Relaxed crystal structures

BaZrNbSe5 (P-6), relaxed in r2SCAN:
{"group": "P-6", "cell": {"a": 7.258, "c": 5.139}, "sites": [["Ba", "1a", 0, 0, 0], ["Zr", "1d", "1/3", "2/3", 0.5], ["Nb", "1f", "2/3", "1/3", 0.5], ["Se", "1c", "1/3", "2/3", 0], ["Se", "1e", "2/3", "1/3", 0], ["Se", "3k", 0.2966, 0.0094, 0.5]]}

BaZrNbSe5 (P1), relaxed in r2SCAN:
{"group": "P1", "cell": {"a": 7.126, "b": 6.364, "c": 19.484, "alpha": 89.94, "beta": 91.26, "gamma": 90}, "sites": [["Nb", "1a", 0, 0.583, 0], ["Nb", "1a", 0.5001, 0.5839, 0.0001], ["Nb", "1a", 0.249, 0.0901, 0], ["Nb", "1a", 0.7489, 0.089, 0], ["Se", "1a", 0.0028, 0.253, 0.0838], ["Se", "1a", 0.5039, 0.2538, 0.0837], ["Se", "1a", 0.2551, 0.7558, 0.0834], ["Se", "1a", 0.7565, 0.7537, 0.0836], ["Se", "1a", -0.006, 0.2537, 0.9169], ["Se", "1a", 0.4942, 0.2548, 0.9168], ["Se", "1a", 0.2449, 0.7558, 0.9175], ["Se", "1a", 0.7449, 0.7551, 0.9176], ["Ba", "1a", 1.1149, 1.0046, 0.2439], ["Ba", "1a", 0.6134, 0.5092, 0.2437], ["Se", "1a", 0.6129, 0.0084, 0.2587], ["Se", "1a", 0.1149, 0.5049, 0.2594], ["Ba", "1a", 0.6241, 1.0106, 0.4222], ["Ba", "1a", 0.124, 0.506, 0.4228], ["Se", "1a", 1.121, 0.0063, 0.41], ["Se", "1a", 0.6254, 0.5098, 0.4101], ["Se", "1a", -0.0258, 0.2648, 0.5827], ["Se", "1a", 0.4733, 0.2674, 0.5829], ["Se", "1a", 0.2253, 0.7684, 0.5835], ["Se", "1a", 0.7249, 0.7636, 0.5831], ["Zr", "1a", -0.02, 0.5968, 0.6683], ["Zr", "1a", 0.4797, 0.5968, 0.6689], ["Zr", "1a", 0.2294, 0.097, 0.6692], ["Zr", "1a", 0.7291, 0.0969, 0.6681], ["Se", "1a", -0.016, 0.9263, 0.7524], ["Se", "1a", 0.485, 0.9267, 0.7526], ["Se", "1a", 0.2345, 0.4267, 0.7528], ["Se", "1a", 0.7349, 0.426, 0.7524]]}

BaZrNbSe5 (C2/m), relaxed in r2SCAN:
{"group": "C2/m", "cell": {"a": 13.787, "b": 3.833, "c": 17.677, "beta": 111.12}, "sites": [["Ba", "4i", 0.0552, 0, 0.4113], ["Zr", "4i", 0.2418, 0, 0.2722], ["Nb", "4i", 0.7468, 0, 0.0769], ["Se", "4i", 0.3612, 0, 0.4273], ["Se", "4i", 0.6136, 0, 0.2855], ["Se", "4i", 0.8579, 0, 0.2383], ["Se", "4i", 0.1317, 0, 0.1068], ["Se", "4i", 0.3764, 0, 0.0708]]}

BaZrNbSe5 (P-1), relaxed in r2SCAN:
{"group": "P-1", "cell": {"a": 7.308, "b": 3.861, "c": 17.558, "alpha": 89.65, "beta": 110.47, "gamma": 74.38}, "sites": [["Ba", "2i", 0.1005, 0.9559, 0.4078], ["Zr", "2i", 0.4873, 0.7632, 0.2754], ["Nb", "2i", 0.4782, 0.3516, 0.0739], ["Se", "2i", 0.7292, 0.6365, 0.4288], ["Se", "2i", 0.236, 0.392, 0.2884], ["Se", "2i", 0.7052, 0.1591, 0.2366], ["Se", "2i", 0.259, 0.8964, 0.1062], ["Se", "2i", 0.745, 0.6558, 0.0728]]}

BaZrNbSe5 (P-1), relaxed in r2SCAN:
{"group": "P-1", "cell": {"a": 7.006, "b": 6.338, "c": 39.041, "alpha": 89.4, "beta": 90.05, "gamma": 90.39}, "sites": [["Zr", "2i", 0.2383, 0.0915, 0.0807], ["Zr", "2i", 0.2329, 0.5893, 0.0819], ["Se", "2i", 0.2744, 0.3232, 0.1364], ["Se", "2i", 0.4695, 0.3335, 0.0455], ["Se", "2i", 0.9453, 0.3258, 0.0621], ["Se", "2i", 0.2131, 0.8298, 0.0262], ["Se", "2i", -0.0072, 0.824, 0.1146], ["Se", "2i", 0.5112, 0.8275, 0.1063], ["Ba", "2i", 0.7516, 0.2426, 0.1402], ["Ba", "2i", 0.7345, 0.7823, 0.0318], ["Zr", "2i", 0.7462, 0.8974, 0.2472], ["Zr", "2i", 0.7449, 0.4008, 0.2446], ["Se", "2i", 0.7516, 0.1573, 0.2992], ["Se", "2i", 0.4814, 0.1539, 0.217], ["Se", "2i", 0.0044, 0.1599, 0.2148], ["Se", "2i", 0.737, 0.6653, 0.1896], ["Se", "2i", 0.0187, 0.6554, 0.2719], ["Se", "2i", 0.4824, 0.651, 0.2744], ["Ba", "2i", 0.2466, 0.1734, 0.2936], ["Ba", "2i", 0.2435, 0.7064, 0.1931], ["Se", "2i", 0.2503, 0.8475, 0.3724], ["Se", "2i", 0.7504, 0.8426, 0.373], ["Se", "2i", 0.0022, 0.3472, 0.3729], ["Se", "2i", 0.4986, 0.3469, 0.3728], ["Nb", "2i", 0.2501, 0.1734, 0.415], ["Nb", "2i", 0.7501, 0.1703, 0.4146], ["Nb", "2i", -0.0004, 0.6774, 0.4148], ["Nb", "2i", 0.5006, 0.6772, 0.4148], ["Se", "2i", 0.2508, 0.8405, 0.4564], ["Se", "2i", 0.7507, 0.8401, 0.4568], ["Se", "2i", -0.0003, 0.3416, 0.4564], ["Se", "2i", 0.5019, 0.3416, 0.4563]]}

BaZrNbSe5 (P-1), relaxed in r2SCAN:
{"group": "P-1", "cell": {"a": 7.443, "b": 6.342, "c": 37.683, "alpha": 89.41, "beta": 89.53, "gamma": 90.74}, "sites": [["Nb", "2i", 0.22, 0.1289, 0.0801], ["Nb", "2i", 0.2196, 0.5657, 0.0801], ["Se", "2i", 0.2718, 0.3464, 0.137], ["Se", "2i", 0.4428, 0.3557, 0.0431], ["Se", "2i", 0.9393, 0.3461, 0.0638], ["Se", "2i", 0.2025, 0.8533, 0.0272], ["Se", "2i", -0.0095, 0.8446, 0.1116], ["Se", "2i", 0.4611, 0.8535, 0.1067], ["Ba", "2i", 0.7277, 0.2115, 0.1434], ["Ba", "2i", 0.74, 0.8074, 0.0378], ["Nb", "2i", 0.7272, 0.8882, 0.2469], ["Nb", "2i", 0.7671, 0.4371, 0.2459], ["Se", "2i", 0.7628, 0.1566, 0.2974], ["Se", "2i", 0.4956, 0.1508, 0.22], ["Se", "2i", 0.9804, 0.1657, 0.2142], ["Se", "2i", 0.7202, 0.6621, 0.1889], ["Se", "2i", 1.0214, 0.6708, 0.2669], ["Se", "2i", 0.5159, 0.6409, 0.2792], ["Ba", "2i", 0.2251, 0.1842, 0.2915], ["Ba", "2i", 0.2316, 0.7781, 0.1842], ["Se", "2i", 0.2522, 0.8453, 0.3703], ["Se", "2i", 0.7525, 0.8439, 0.3715], ["Se", "2i", 0.0035, 0.346, 0.3709], ["Se", "2i", 0.5015, 0.3453, 0.3708], ["Zr", "2i", 0.2523, 0.5072, 0.4147], ["Zr", "2i", 0.7511, 0.5088, 0.4142], ["Zr", "2i", 0.0005, 0.0069, 0.4144], ["Zr", "2i", 0.5031, 0.0076, 0.4142], ["Se", "2i", 0.2511, 0.1695, 0.457], ["Se", "2i", 0.7511, 0.1712, 0.4569], ["Se", "2i", 0.0014, 0.6696, 0.457], ["Se", "2i", 0.5008, 0.6703, 0.457]]}

BaZrNbSe5 (P-1), relaxed in r2SCAN:
{"group": "P-1", "cell": {"a": 7.298, "b": 6.334, "c": 37.756, "alpha": 89.98, "beta": 89.22, "gamma": 91.6}, "sites": [["Zr", "2i", 0.2425, 0.085, 0.0829], ["Zr", "2i", 0.2486, 0.5854, 0.0814], ["Se", "2i", 0.2345, 0.3321, 0.1398], ["Se", "2i", 0.5059, 0.3376, 0.0541], ["Se", "2i", 0.9937, 0.3243, 0.052], ["Se", "2i", 0.2573, 0.8339, 0.0254], ["Se", "2i", 0.98, 0.821, 0.1106], ["Se", "2i", 0.495, 0.8409, 0.1132], ["Ba", "2i", 0.7478, 0.2815, 0.1305], ["Ba", "2i", 0.756, 0.7613, 0.0285], ["Nb", "2i", 0.6939, 0.9076, 0.247], ["Nb", "2i", 0.7767, 0.4192, 0.2466], ["Se", "2i", 0.7348, 0.1603, 0.2991], ["Se", "2i", 0.4827, 0.1611, 0.2192], ["Se", "2i", 0.9768, 0.1589, 0.2166], ["Se", "2i", 0.7259, 0.6591, 0.192], ["Se", "2i", -0.0012, 0.6783, 0.2714], ["Se", "2i", 0.4896, 0.6415, 0.276], ["Ba", "2i", 0.232, 0.1918, 0.2975], ["Ba", "2i", 0.2259, 0.7593, 0.1871], ["Se", "2i", 0.2438, 0.8442, 0.3687], ["Se", "2i", 0.7374, 0.8414, 0.3731], ["Se", "2i", 0.002, 0.3508, 0.3719], ["Se", "2i", 0.4831, 0.3358, 0.3734], ["Nb", "2i", 0.2597, 0.5494, 0.4145], ["Zr", "2i", 0.7414, 0.4955, 0.4142], ["Zr", "2i", -0.0083, 0.0159, 0.4156], ["Nb", "2i", 0.4759, -0.0271, 0.4153], ["Se", "2i", 0.2568, 0.1822, 0.4549], ["Se", "2i", 0.7402, 0.1638, 0.4575], ["Se", "2i", 0.0036, 0.6691, 0.4565], ["Se", "2i", 0.4991, 0.6706, 0.4595]]}

BaZrNbSe5 (P1), relaxed in r2SCAN:
{"group": "P1", "cell": {"a": 7.397, "b": 9.854, "c": 13.208, "alpha": 99.56, "beta": 91.32, "gamma": 80.39}, "sites": [["Nb", "1a", 0.02, 0, 0], ["Nb", "1a", 0.6176, -0.001, 0.0002], ["Zr", "1a", 0.2415, 0.3182, 0.0059], ["Zr", "1a", 0.7383, 0.3317, -0.0008], ["Zr", "1a", 0.4033, 0.6732, -0.0107], ["Zr", "1a", 0.9043, 0.6743, -0.0073], ["Se", "1a", 0.2976, 0.1226, 0.1174], ["Se", "1a", 0.7888, 0.1481, 0.1325], ["Se", "1a", 0.4584, 0.476, 0.1174], ["Se", "1a", 0.962, 0.4734, 0.1193], ["Se", "1a", 0.1257, 0.8103, 0.1172], ["Se", "1a", 0.6273, 0.8082, 0.119], ["Se", "1a", 0.8449, 0.8552, 0.8606], ["Se", "1a", 0.3421, 0.8785, 0.8861], ["Se", "1a", 0.6831, 0.5238, 0.873], ["Se", "1a", 0.1833, 0.5217, 0.8738], ["Se", "1a", 0.0146, 0.1877, 0.8795], ["Se", "1a", 0.519, 0.1884, 0.8793], ["Nb", "1a", -0.0371, 0.0649, 0.5358], ["Nb", "1a", 0.4768, 0.5988, 0.4608], ["Se", "1a", 0.2198, 0.1853, 0.5861], ["Se", "1a", 0.9701, 0.838, 0.5832], ["Se", "1a", 0.9328, 0.0432, 0.3542], ["Se", "1a", 0.4717, 0.8248, 0.4107], ["Se", "1a", 0.7447, 0.445, 0.3923], ["Se", "1a", 0.2193, 0.4792, 0.4112], ["Se", "1a", 0.5055, 0.6195, 0.6424], ["Se", "1a", 0.6954, 0.2179, 0.6055], ["Ba", "1a", 0.5239, -0.0523, 0.6699], ["Ba", "1a", 0.9533, 0.494, 0.6315], ["Ba", "1a", 0.4829, 0.1711, 0.3664], ["Ba", "1a", -0.0865, 0.7147, 0.3265]]}

BaZrNbSe5 (P-1), relaxed in r2SCAN:
{"group": "P-1", "cell": {"a": 14.754, "b": 11.321, "c": 13.26, "alpha": 97.41, "beta": 91.73, "gamma": 120.72}, "sites": [["Nb", "2i", 0.0118, 0.1403, 0.0005], ["Nb", "2i", 0.216, 0.154, -0.001], ["Zr", "2i", 0.4973, 0.1704, 0.0082], ["Zr", "2i", 0.759, 0.1667, 0.0075], ["Zr", "2i", 0.2412, 0.4848, -0.0027], ["Zr", "1e", 0.5, 0.5, 0], ["Zr", "1c", 0, 0.5, 0], ["Se", "2i", 0.1792, 0.3058, 0.1305], ["Se", "2i", 0.683, 0.3107, 0.1215], ["Se", "2i", 0.422, 0.3042, 0.1217], ["Se", "2i", 0.9392, 0.3063, 0.1236], ["Se", "2i", 0.1757, 0.9741, 0.1187], ["Se", "2i", 0.6874, 0.9671, 0.1187], ["Se", "2i", 0.9386, 0.987, 0.1424], ["Se", "2i", 0.4296, 0.9675, 0.1201], ["Se", "2i", 0.4309, 0.6383, 0.1189], ["Se", "2i", 0.9375, 0.6513, 0.1196], ["Se", "2i", 0.6877, 0.6503, 0.1189], ["Se", "2i", 0.1825, 0.6412, 0.1184], ["Nb", "2i", 0.7594, 0.7659, 0.4605], ["Nb", "2i", 0.2621, 0.7664, 0.464], ["Se", "2i", 0.8708, 0.9931, 0.4146], ["Se", "2i", 0.371, 0.9925, 0.4149], ["Se", "2i", 0.8175, 0.6136, 0.3931], ["Se", "2i", 0.3184, 0.6138, 0.3922], ["Se", "2i", 0.5701, 0.6456, 0.4075], ["Se", "2i", 0.0727, 0.646, 0.4145], ["Se", "2i", 0.7817, 0.7853, 0.6415], ["Se", "2i", 0.2916, 0.7868, 0.6448], ["Ba", "2i", 0.0543, 0.3379, 0.369], ["Ba", "2i", 0.5459, 0.337, 0.3713], ["Ba", "2i", 0.04, 0.8852, 0.33], ["Ba", "2i", 0.5371, 0.8843, 0.3266]]}

BaZrNbSe5 (P-1), relaxed in r2SCAN:
{"group": "P-1", "cell": {"a": 7.425, "b": 19.56, "c": 13.266, "alpha": 99.85, "beta": 91.83, "gamma": 80.89}, "sites": [["Nb", "2i", 0.8521, 0.0636, -0.0003], ["Nb", "2i", 0.2995, 0.0686, -0.0003], ["Zr", "2i", -0.003, 0.2364, -0.0019], ["Zr", "2i", 0.4987, 0.2306, 0.0044], ["Zr", "2i", 0.1677, 0.4114, -0.0059], ["Zr", "2i", 0.6675, 0.4091, -0.0023], ["Se", "2i", 0.0545, 0.1455, 0.1237], ["Se", "2i", 0.5572, 0.1384, 0.1224], ["Se", "2i", 0.4006, 0.9836, 0.1216], ["Se", "2i", 0.9033, 0.9878, 0.1403], ["Se", "2i", 0.222, 0.3138, 0.1175], ["Se", "2i", 0.7197, 0.3131, 0.1183], ["Se", "2i", 0.0582, 0.6591, 0.1237], ["Se", "2i", 0.5584, 0.6596, 0.1253], ["Se", "2i", 0.3921, 0.4844, 0.117], ["Se", "2i", 0.8931, 0.4841, 0.1204], ["Se", "2i", 0.2321, 0.8276, 0.1212], ["Se", "2i", 0.7329, 0.8292, 0.1229], ["Nb", "2i", 0.7567, 0.8823, 0.462], ["Nb", "2i", 0.7543, 0.3838, 0.4633], ["Se", "2i", 0.7487, 0.9965, 0.4144], ["Se", "2i", 0.7517, 0.4974, 0.4148], ["Se", "2i", 0.0226, 0.806, 0.3932], ["Se", "2i", 0.0176, 0.3066, 0.3929], ["Se", "2i", 0.4985, 0.8219, 0.4123], ["Se", "2i", 0.4965, 0.3234, 0.412], ["Se", "2i", 0.7889, 0.8922, 0.6428], ["Se", "2i", 0.7888, 0.3943, 0.6444], ["Ba", "2i", 0.7611, 0.1669, 0.3663], ["Ba", "2i", 0.7654, 0.6691, 0.3713], ["Ba", "2i", 0.1947, 0.9423, 0.3317], ["Ba", "2i", 0.1884, 0.4398, 0.3257]]}

BaZrNbSe5 (P-1), relaxed in r2SCAN:
{"group": "P-1", "cell": {"a": 14.772, "b": 11.304, "c": 14.154, "alpha": 81.49, "beta": 76.58, "gamma": 120.79}, "sites": [["Nb", "2i", 0.0091, 0.1355, 0.0002], ["Nb", "2i", 0.2164, 0.1515, -0.0044], ["Zr", "2i", 0.4995, 0.166, 0.0048], ["Zr", "2i", 0.7581, 0.1608, -0.0005], ["Zr", "2i", 0.2407, 0.4834, -0.0029], ["Zr", "1e", 0.5, 0.5, 0], ["Zr", "1c", 0, 0.5, 0], ["Se", "2i", 0.1121, 0.2127, 0.1312], ["Se", "2i", 0.6238, 0.2258, 0.122], ["Se", "2i", 0.361, 0.2211, 0.1145], ["Se", "2i", 0.877, 0.2213, 0.1179], ["Se", "2i", 0.1093, 0.8907, 0.1234], ["Se", "2i", 0.6275, 0.888, 0.1174], ["Se", "2i", 0.8641, 0.8873, 0.1447], ["Se", "2i", 0.3675, 0.8871, 0.1213], ["Se", "2i", 0.3685, 0.5583, 0.118], ["Se", "2i", 0.8766, 0.5728, 0.1199], ["Se", "2i", 0.624, 0.5667, 0.1227], ["Se", "2i", 0.1179, 0.5545, 0.1231], ["Nb", "2i", 0.7782, 0.7897, 0.4657], ["Nb", "2i", 0.2801, 0.7932, 0.464], ["Se", "2i", 0.913, 0.0495, 0.4168], ["Se", "2i", 0.4171, 0.0521, 0.4144], ["Se", "2i", 0.8713, 0.6845, 0.3954], ["Se", "2i", 0.3713, 0.6859, 0.3945], ["Se", "2i", 0.6134, 0.702, 0.4176], ["Se", "2i", 0.1178, 0.708, 0.4115], ["Se", "2i", 0.714, 0.6873, 0.6466], ["Se", "2i", 0.2119, 0.6903, 0.6457], ["Ba", "2i", 0.1156, 0.4262, 0.3721], ["Ba", "2i", 0.6237, 0.4308, 0.3665], ["Ba", "2i", 0.1236, 0.0002, 0.3279], ["Ba", "2i", 0.6262, -0.0022, 0.3257]]}

BaZrNbSe5 (P-1), relaxed in r2SCAN:
{"group": "P-1", "cell": {"a": 14.803, "b": 11.275, "c": 13.527, "alpha": 95.95, "beta": 99.21, "gamma": 120.72}, "sites": [["Nb", "2i", 0.0004, 0.1317, -0.0006], ["Nb", "2i", 0.2212, 0.1487, 0.0027], ["Zr", "2i", 0.5007, 0.1673, -0.0038], ["Zr", "2i", 0.7582, 0.1566, -0.003], ["Zr", "2i", 0.2402, 0.4781, 0.0011], ["Zr", "1e", 0.5, 0.5, 0], ["Zr", "1c", 0, 0.5, 0], ["Se", "2i", 0.8728, 0.7723, 0.1303], ["Se", "2i", 0.3594, 0.7533, 0.1204], ["Se", "2i", 0.622, 0.763, 0.1142], ["Se", "2i", 0.1065, 0.7639, 0.1197], ["Se", "2i", 0.872, 0.0888, 0.1271], ["Se", "2i", 0.3594, 0.0947, 0.1216], ["Se", "2i", 0.1173, 0.0968, 0.1419], ["Se", "2i", 0.6177, 0.0934, 0.1203], ["Se", "2i", 0.6188, 0.4288, 0.1212], ["Se", "2i", 0.1087, 0.4108, 0.1199], ["Se", "2i", 0.3605, 0.4171, 0.1227], ["Se", "2i", 0.864, 0.4243, 0.1201], ["Nb", "2i", 0.2579, 0.2676, 0.4676], ["Nb", "2i", 0.7548, 0.2663, 0.464], ["Se", "2i", 0.36, 0.4893, 0.417], ["Se", "2i", 0.8601, 0.488, 0.4143], ["Se", "2i", 0.3025, 0.1072, 0.3963], ["Se", "2i", 0.7999, 0.1055, 0.3956], ["Se", "2i", 0.0617, 0.1437, 0.4202], ["Se", "2i", 0.5583, 0.1412, 0.4109], ["Se", "2i", 0.3158, 0.3025, 0.6484], ["Se", "2i", 0.8066, 0.3018, 0.6459], ["Ba", "2i", 0.5285, 0.8288, 0.3689], ["Ba", "2i", 0.0403, 0.8351, 0.3674], ["Ba", "2i", 0.5052, 0.3658, 0.3247], ["Ba", "2i", 0.0079, 0.3659, 0.3279]]}

BaZrNbSe5 (P-1), relaxed in r2SCAN:
{"group": "P-1", "cell": {"a": 7.376, "b": 19.284, "c": 13.639, "alpha": 75.16, "beta": 83.66, "gamma": 90.07}, "sites": [["Nb", "2i", 0.8955, 0.0643, 0.0008], ["Nb", "2i", 0.3488, 0.0679, -0.0002], ["Zr", "2i", 0.1242, 0.2342, 0.0066], ["Zr", "2i", 0.6208, 0.231, 0.0073], ["Zr", "2i", 0.8732, 0.4106, 0.0077], ["Zr", "2i", 0.3724, 0.4102, 0.0062], ["Se", "2i", 0.0972, 0.1042, 0.1301], ["Se", "2i", 0.5972, 0.1023, 0.1223], ["Se", "2i", 0.8467, 0.2765, 0.1284], ["Se", "2i", 0.3512, 0.2776, 0.124], ["Se", "2i", 0.0998, 0.4539, 0.1224], ["Se", "2i", 0.5993, 0.4531, 0.1236], ["Se", "2i", 0.8478, 0.9447, 0.1385], ["Se", "2i", 0.3495, 0.9432, 0.1219], ["Se", "2i", 0.0989, 0.792, 0.118], ["Se", "2i", 0.6037, 0.7911, 0.1203], ["Se", "2i", 0.8544, 0.624, 0.1151], ["Se", "2i", 0.3512, 0.6249, 0.1116], ["Ba", "2i", 0.3245, 0.0005, 0.3274], ["Ba", "2i", 0.309, 0.4882, 0.3252], ["Nb", "2i", 0.7737, 0.8928, 0.4524], ["Nb", "2i", 0.7624, 0.3913, 0.4678], ["Se", "2i", 0.0534, 0.8499, 0.3849], ["Se", "2i", 0.5285, 0.8419, 0.3901], ["Se", "2i", 0.0356, 0.342, 0.4041], ["Se", "2i", 0.5117, 0.3368, 0.4142], ["Se", "2i", 0.7562, 0.0222, 0.4133], ["Se", "2i", 0.7554, 0.5206, 0.4152], ["Se", "2i", 0.7448, 0.8425, 0.6325], ["Se", "2i", 0.7402, 0.3473, 0.6491], ["Ba", "2i", 0.8119, 0.7061, 0.3544], ["Ba", "2i", 0.7779, 0.2001, 0.3891]]}

BaZrNbSe5 (P-1), relaxed in r2SCAN:
{"group": "P-1", "cell": {"a": 7.366, "b": 19.23, "c": 14.936, "alpha": 64.6, "beta": 77.12, "gamma": 89.98}, "sites": [["Nb", "2i", 0.1967, 0.0011, 0.0002], ["Nb", "2i", -0.0006, 0.1414, 0.006], ["Zr", "2i", 0.4986, 0.1487, 0.0019], ["Zr", "2i", 0.2444, 0.3193, 0.0091], ["Zr", "2i", 0.746, 0.3195, 0.0086], ["Zr", "1c", 0, 0.5, 0], ["Zr", "1e", 0.5, 0.5, 0], ["Se", "2i", 0.9322, 0.0038, 0.1444], ["Se", "2i", 0.4473, 0.0039, 0.1155], ["Se", "2i", 0.1898, 0.1683, 0.1265], ["Se", "2i", 0.6956, 0.1687, 0.1264], ["Se", "2i", 0.9422, 0.3458, 0.1273], ["Se", "2i", 0.4442, 0.3466, 0.1238], ["Se", "2i", 0.1944, 0.5218, 0.1182], ["Se", "2i", 0.699, 0.5218, 0.1182], ["Se", "2i", 0.9489, 0.6953, 0.1135], ["Se", "2i", 0.4493, 0.6908, 0.1143], ["Se", "2i", 0.1828, 0.8514, 0.1266], ["Se", "2i", 0.7011, 0.8504, 0.1282], ["Ba", "2i", 0.3649, 0.0253, 0.3253], ["Ba", "2i", 0.3525, 0.5174, 0.3245], ["Nb", "2i", 0.7818, 0.899, 0.4559], ["Nb", "2i", 0.7731, 0.3974, 0.4632], ["Se", "2i", 0.0777, 0.8654, 0.3885], ["Se", "2i", 0.5509, 0.8567, 0.3947], ["Se", "2i", 0.064, 0.3588, 0.3991], ["Se", "2i", 0.5384, 0.3527, 0.4063], ["Se", "2i", 0.7764, 0.035, 0.4145], ["Se", "2i", 0.7772, 0.5346, 0.4142], ["Se", "2i", 0.709, 0.8219, 0.6366], ["Se", "2i", 0.7028, 0.3237, 0.6445], ["Ba", "2i", 0.8422, 0.727, 0.3578], ["Ba", "2i", 0.8098, 0.2177, 0.3853]]}

BaZrNbSe5 (P1), relaxed in r2SCAN:
{"group": "P1", "cell": {"a": 7.319, "b": 9.739, "c": 26.399, "alpha": 89.86, "beta": 91.84, "gamma": 80.46}, "sites": [["Zr", "1a", 0.833, 0.167, 0], ["Zr", "1a", 0.3309, 0.1697, -0.0006], ["Zr", "1a", 0.1679, 0.8338, -0.0025], ["Zr", "1a", 0.6699, 0.8311, -0.0019], ["Zr", "1a", 0.0004, 0.5004, -0.0013], ["Zr", "1a", 0.5004, 0.5004, -0.0013], ["Se", "1a", 0.0624, 0.2795, 0.061], ["Se", "1a", 0.563, 0.2783, 0.0622], ["Se", "1a", 0.4003, 0.9434, 0.0599], ["Se", "1a", 0.9, 0.943, 0.0612], ["Se", "1a", 0.2324, 0.6107, 0.0603], ["Se", "1a", 0.7313, 0.6114, 0.0603], ["Se", "1a", 0.9384, 0.7212, 0.9365], ["Se", "1a", 0.4379, 0.7225, 0.9352], ["Se", "1a", 0.6005, 0.0573, 0.9376], ["Se", "1a", 0.1008, 0.0578, 0.9362], ["Se", "1a", 0.7684, 0.3902, 0.9371], ["Se", "1a", 0.2695, 0.3894, 0.9372], ["Nb", "1a", 0.8865, 0.9279, 0.4992], ["Zr", "1a", 0.3999, 0.9386, 0.4978], ["Nb", "1a", 0.2179, 0.611, 0.499], ["Nb", "1a", 0.7294, 0.6118, 0.4976], ["Zr", "1a", 0.06, 0.2792, 0.4994], ["Nb", "1a", 0.5596, 0.2741, 0.4994], ["Se", "1a", 0.6649, 0.825, 0.4349], ["Se", "1a", 0.1534, 0.8286, 0.4362], ["Se", "1a", 0.9972, 0.5009, 0.4363], ["Se", "1a", 0.4927, 0.4986, 0.4384], ["Se", "1a", 0.8245, 0.1563, 0.4391], ["Se", "1a", 0.3336, 0.1687, 0.4364], ["Se", "1a", 0.68, 0.8208, 0.5611], ["Se", "1a", 0.1711, 0.8266, 0.5598], ["Se", "1a", 0.0019, 0.5029, 0.561], ["Se", "1a", 0.5101, 0.4977, 0.5592], ["Se", "1a", 0.8416, 0.1532, 0.5608], ["Se", "1a", 0.3505, 0.1625, 0.5617], ["Nb", "1a", 0.7741, 0.6636, 0.2302], ["Se", "1a", 0.7691, 0.9042, 0.2061], ["Se", "1a", 0.0399, 0.5248, 0.1965], ["Se", "1a", 0.5135, 0.5534, 0.2042], ["Se", "1a", 0.812, 0.6377, 0.3198], ["Ba", "1a", 0.7802, 0.2548, 0.1863], ["Ba", "1a", 0.2043, 0.8115, 0.1637], ["Nb", "1a", 0.277, 0.1122, 0.2672], ["Se", "1a", 0.285, 0.8718, 0.291], ["Se", "1a", 0.0126, 0.2493, 0.3022], ["Se", "1a", 0.5372, 0.2224, 0.2934], ["Se", "1a", 0.2341, 0.1368, 0.1773], ["Ba", "1a", 0.2664, 0.5192, 0.3174], ["Ba", "1a", 0.8494, 0.9624, 0.3358], ["Nb", "1a", 0.2246, 0.3358, 0.7663], ["Se", "1a", 0.2297, 0.0955, 0.7906], ["Se", "1a", 0.9597, 0.4749, 0.8006], ["Se", "1a", 0.4853, 0.4463, 0.7924], ["Se", "1a", 0.1851, 0.3607, 0.6768], ["Ba", "1a", 0.2191, 0.7449, 0.8114], ["Ba", "1a", 0.7955, 0.189, 0.834], ["Nb", "1a", 0.7225, 0.8889, 0.7307], ["Se", "1a", 0.7164, 0.129, 0.7072], ["Se", "1a", 0.9869, 0.7509, 0.6959], ["Se", "1a", 0.4622, 0.7792, 0.704], ["Se", "1a", 0.7646, 0.8635, 0.8205], ["Ba", "1a", 0.731, 0.4823, 0.6809], ["Ba", "1a", 0.1489, 0.0359, 0.6604]]}
